Relaxed structures: β-In0.25Ga1.75O3/β-Al0.25Ga1.75O3 on β-Al0.75In0.25GaO3(−201)

Each layer is strained to the substrate's lattice, and an alloy is one ordered cell. In a superlattice, the layers' middles were held while the interfaces relaxed.

A superlattice of the two layers (Al3Ga42In3O72), relaxed in r2SCAN:
120
Lattice="14.7882 0 0 0 3.037 0 5.8363 0 28.318" pbc="T T T"
O 3.383 0 0.944
O 5.723 1.518 0.917
O 13.113 0 0.991
O 10.676 1.518 0.996
O 8.224 0 1.203
O 0.88 1.518 1.207
Ga 14.785 0 1.755
Ga 7.353 1.518 1.769
Ga 3.459 0 2.815
Ga 10.781 1.518 2.864
O 2.599 1.518 3.406
O 9.913 0 3.452
O 5.13 0 3.602
O 14.9 0 3.631
O 7.554 1.518 3.641
O 12.458 1.518 3.626
Ga 13.145 0 4.623
Ga 5.805 1.518 4.611
Al 8.485 0 4.657
Ga 1.092 1.518 4.667
O 6.817 0 5.638
O 9.139 1.518 5.605
O 1.776 0 5.661
O 14.127 1.518 5.67
O 11.657 0 5.875
O 4.317 1.518 5.864
Ga 3.441 0 6.426
Ga 10.78 1.518 6.434
Ga 6.907 0 7.504
Ga 14.224 1.518 7.537
O 13.354 0 8.109
O 6.035 1.518 8.066
O 3.554 0 8.288
O 8.58 0 8.263
O 10.995 1.518 8.298
O 15.907 1.518 8.279
Al 11.905 0 9.285
Ga 16.584 0 9.286
Ga 4.533 1.518 9.284
Ga 9.251 1.518 9.277
O 12.551 1.518 10.235
O 5.198 0 10.323
O 10.243 0 10.281
O 2.795 1.518 10.27
O 15.104 0 10.547
O 7.743 1.518 10.501
Ga 14.186 1.518 11.042
Ga 6.874 0 11.082
Ga 10.309 0 12.144
Ga 3.071 1.518 12.101
O 17.021 0 12.673
O 9.45 1.518 12.708
O 7.047 0 12.937
O 4.69 1.518 12.937
O 14.249 1.518 12.898
O 11.925 0 12.977
Ga 5.314 0 13.965
In 15.365 0 13.963
Ga 7.998 1.518 13.965
Ga 12.547 1.518 14.006
O 8.614 0 15.022
O 6.273 1.518 14.967
O 13.474 0 15.061
O 3.836 0 15.231
O 11.08 1.518 15.246
O 16.065 1.518 15.194
Ga 17.762 1.518 15.813
Ga 10.254 0 15.851
Ga 6.521 1.518 16.81
Ga 13.711 0 16.909
O 5.673 0 17.385
O 12.865 1.518 17.485
O 10.464 0 17.7
O 8.126 1.518 17.676
O 17.733 1.518 17.661
O 15.332 0 17.751
In 4.042 0 18.732
Ga 8.738 0 18.725
Ga 11.418 1.518 18.723
Ga 15.976 1.518 18.756
O 9.692 1.518 19.727
O 12.037 0 19.791
O 16.916 0 19.808
O 7.269 0 19.989
O 4.728 1.518 19.968
O 14.52 1.518 20.025
Ga 13.685 0 20.618
Ga 6.423 1.518 20.593
Ga 9.95 1.518 21.571
Ga 17.139 0 21.663
O 9.101 0 22.158
O 16.302 1.518 22.264
O 6.384 1.518 22.445
O 13.896 0 22.48
O 18.758 0 22.532
O 11.547 1.518 22.463
In 7.494 0 23.543
Ga 12.173 0 23.501
Ga 14.854 1.518 23.54
Ga 19.406 1.518 23.532
O 5.576 0 24.604
O 15.491 0 24.564
O 13.112 1.518 24.57
O 10.702 0 24.765
O 8.198 1.518 24.776
O 17.97 1.518 24.828
Ga 17.124 0 25.402
Ga 9.896 1.518 25.421
Ga 5.813 0 26.463
Ga 13.203 1.518 26.45
O 12.325 0 27.046
O 19.751 1.518 27.058
O 14.862 1.518 27.248
O 7.484 0 27.268
O 17.277 0 27.272
O 9.987 1.518 27.284
Ga 8.19 1.518 28.239
Al 10.903 0 28.289
Ga 15.535 0 28.268
Ga 18.263 1.518 28.305
